Relaxed surfaces of PdTe2 (P-3m1)

Miller indices refer to the conventional cell with roughly a = 4.0 Å, c = 5.1 Å. A slab's termination, or an adsorbate's site, needn't be the most stable one. Unless it was free, the lattice is the bulk crystal's, which may come from another functional.

A (0001) slab with CO added as an adsorbate (COPd6Te12), relaxed in r2SCAN with the first 9 atoms held:
20
Lattice="0 7.0178 0 -6.0776 3.5089 0 0 0 22.1832" pbc="T T F"
Te -2.026 1.17 5.821
Te -4.052 4.679 5.821
Te 0 4.679 5.821
Pd 0 0 7.202
Pd -2.026 3.509 7.202
Pd -4.052 7.018 7.202
Te -4.052 2.339 8.549
Te 0 2.339 8.549
Te -2.026 5.848 8.549
Te -4.053 4.673 11.181
Te 0 4.674 11.181
Te -2.025 8.182 11.181
Pd -2.025 3.503 12.526
Pd -4.052 7.012 12.526
Pd 0 7.012 12.53
Te 0 2.333 13.909
Te -2.029 5.842 13.908
Te -4.048 9.351 13.908
C 0 5.748 17.341
O 0 6.836 17.632

A (0001) slab with O added as an adsorbate (OPd6Te12), relaxed in RPBE with the first 9 atoms held:
19
Lattice="0 7.0178 0 -6.0776 3.5089 0 0 0 22.2312" pbc="T T F"
Te -2.026 1.17 5.705
Te -4.052 4.679 5.705
Te 0 4.679 5.705
Pd 0 0 7.122
Pd -2.026 3.509 7.122
Pd -4.052 7.018 7.122
Te -4.052 2.339 8.508
Te 0 2.339 8.508
Te -2.026 5.848 8.508
Te -0.145 4.595 10.942
Te -4.171 4.727 11.391
Te -2.043 8.06 11.391
Pd -2.039 3.501 12.568
Pd -0.002 6.864 12.666
Pd -4.186 7.093 12.666
Te -4.017 2.359 14.03
Te -0.071 2.702 14.225
Te -1.747 5.605 14.225
O -0.481 4.401 15.342

A (0001) slab with O added as an adsorbate (OPd6Te12), relaxed in RPBE with the first 9 atoms held:
19
Lattice="0 7.0178 0 -6.0776 3.5089 0 0 0 22.2312" pbc="T T F"
Te -2.026 1.17 5.705
Te -4.052 4.679 5.705
Te 0 4.679 5.705
Pd 0 0 7.122
Pd -2.026 3.509 7.122
Pd -4.052 7.018 7.122
Te -4.052 2.339 8.508
Te 0 2.339 8.508
Te -2.026 5.848 8.508
Te -0.205 4.797 11.021
Te -4.088 4.752 11.291
Te -2.108 8.182 11.291
Pd -4.214 7.112 12.514
Pd -2.052 3.553 12.597
Pd -0.052 7.018 12.597
Te -0.028 2.408 13.974
Te -4.126 9.347 13.974
Te -1.626 5.617 14.314
O -0.203 4.796 15.317
